Relaxed surfaces of CsYS2 (R-3m)

Miller indices refer to the conventional cell with roughly a = 4.1 Å, c = 23.9 Å. A slab's termination, or an adsorbate's site, needn't be the most stable one. Unless it was free, the lattice is the bulk crystal's, which may come from another functional.

A (10-14) slab (5 Cs, 10 S and 5 Y atoms), relaxed in r2SCAN+rVV10:
20
Lattice="4.0629 0 0 0 9.2899 0 0 0 29.0694" pbc="T T F"
Cs 2.031 3.861 8.117
S 0 6.758 8.232
S 0 1.086 8.713
Y 2.031 8.474 8.704
S 2.031 8.539 11.331
Y 0 1.147 11.482
Cs 0 5.707 11.494
S 2.031 2.975 11.736
S 0 1.023 14.245
Y 2.031 2.868 14.535
Cs 2.031 7.513 14.535
S 0 4.714 14.824
S 2.031 2.761 17.334
Cs 0 0.03 17.576
Y 0 4.589 17.587
S 2.031 6.487 17.739
S 0 4.65 20.356
Y 2.031 6.552 20.365
S 0 8.268 20.838
Cs 2.031 1.875 20.952

A (0001) slab (4 Cs, 8 S and 4 Y atoms), relaxed in r2SCAN+rVV10:
16
Lattice="4.0629 0 0 0 7.0371 0 0 0 32.4165" pbc="T T F"
Cs 0 0.019 8.521
S 0 2.336 10.737
S 2.031 5.874 10.719
Y 2.031 1.193 12.213
Y 0 4.667 12.18
S 2.031 3.534 13.664
S 0 7.018 13.667
Cs 0 2.343 16.214
Cs 2.031 5.867 16.203
S 2.031 1.192 18.75
S 0 4.676 18.752
Y 2.031 3.543 20.237
Y 0 7.017 20.203
S 0 2.336 21.698
S 2.031 5.874 21.679
Cs 2.031 1.154 23.896

A (10-17) slab (12 Cs, 24 S and 12 Y atoms), relaxed in r2SCAN+rVV10:
48
Lattice="8.1258 0 0 -2.0314 11.4759 0 0 0 31.1306" pbc="T T F"
Cs 6.095 10.986 8.066
S -0.015 8.73 9.222
S 4.079 8.73 9.222
S 0.009 5.132 9.684
S 4.054 5.15 9.697
Y 6.097 6.917 9.735
Y 2.03 6.952 9.685
Cs 2.071 2.477 10.499
Cs 6.054 2.472 10.492
S 2.031 11.402 11.639
S 6.095 11.406 11.568
Y 4.051 9.569 11.849
Y 0.012 9.57 11.851
S 2.031 7.691 12.205
S 6.096 7.696 12.241
Cs 0.005 5.005 13.144
Cs 4.058 5.015 13.156
S 2.032 2.425 14.101
S 6.094 2.425 14.085
Y -0.001 0.574 14.313
Y 4.064 0.564 14.322
S -0.009 10.185 14.541
S 4.073 10.184 14.54
Cs 2.029 7.551 15.555
Cs 6.097 7.552 15.576
S 0.009 4.918 16.589
S 4.053 4.92 16.591
Y 2.032 3.054 16.817
Y 6.093 3.063 16.809
S -0.001 1.203 17.029
S 4.064 1.202 17.046
Cs -0.005 10.098 17.987
Cs 4.068 10.088 17.975
S 2.03 7.408 18.89
S 6.095 7.412 18.925
Y -0.012 5.533 19.28
Y 4.075 5.534 19.282
S 6.095 3.701 19.492
S 2.031 3.697 19.563
Cs -0.04 1.151 20.632
Cs 4.103 1.156 20.638
Y 2.029 8.186 21.395
Y 6.096 8.152 21.446
S -0.009 9.971 21.446
S 4.072 9.954 21.433
S 0.015 6.373 21.909
S 4.047 6.373 21.909
Cs 2.031 4.118 23.065

A (10-11) slab (8 Cs, 16 S and 8 Y atoms), relaxed in r2SCAN+rVV10:
32
Lattice="8.1258 0 0 -2.0314 8.1036 0 0 0 30.3061" pbc="T T F"
Cs -0.011 0.419 7.766
S 2.001 2.774 8.97
S 6.124 2.796 8.96
Y 0.007 4.127 10.118
Y 4.055 4.076 10.083
S 6.079 5.896 10.797
S 2.049 5.838 10.865
Cs 2.076 0.427 11.494
Cs 6.051 0.434 11.491
S 4.073 3.142 12.545
S -0.01 3.14 12.556
Y 2.034 4.824 13.428
Y 6.092 4.844 13.418
S 0.001 6.438 14.34
S 4.062 6.429 14.358
Cs -0.003 1.015 15.148
Cs 4.066 1.022 15.158
S 6.095 3.712 15.948
S 2.03 3.702 15.966
Y -0.002 5.317 16.878
Y 4.065 5.296 16.888
S 2.041 7.001 17.75
S 6.084 6.999 17.761
Cs 1.987 1.61 18.812
Cs 6.138 1.603 18.815
S -0.017 4.303 19.441
S 4.078 4.245 19.509
Y 2.024 6.014 20.188
Y 6.103 6.064 20.223
S 4.034 7.344 21.346
S 0.031 7.367 21.336
Cs 4.074 1.618 22.54
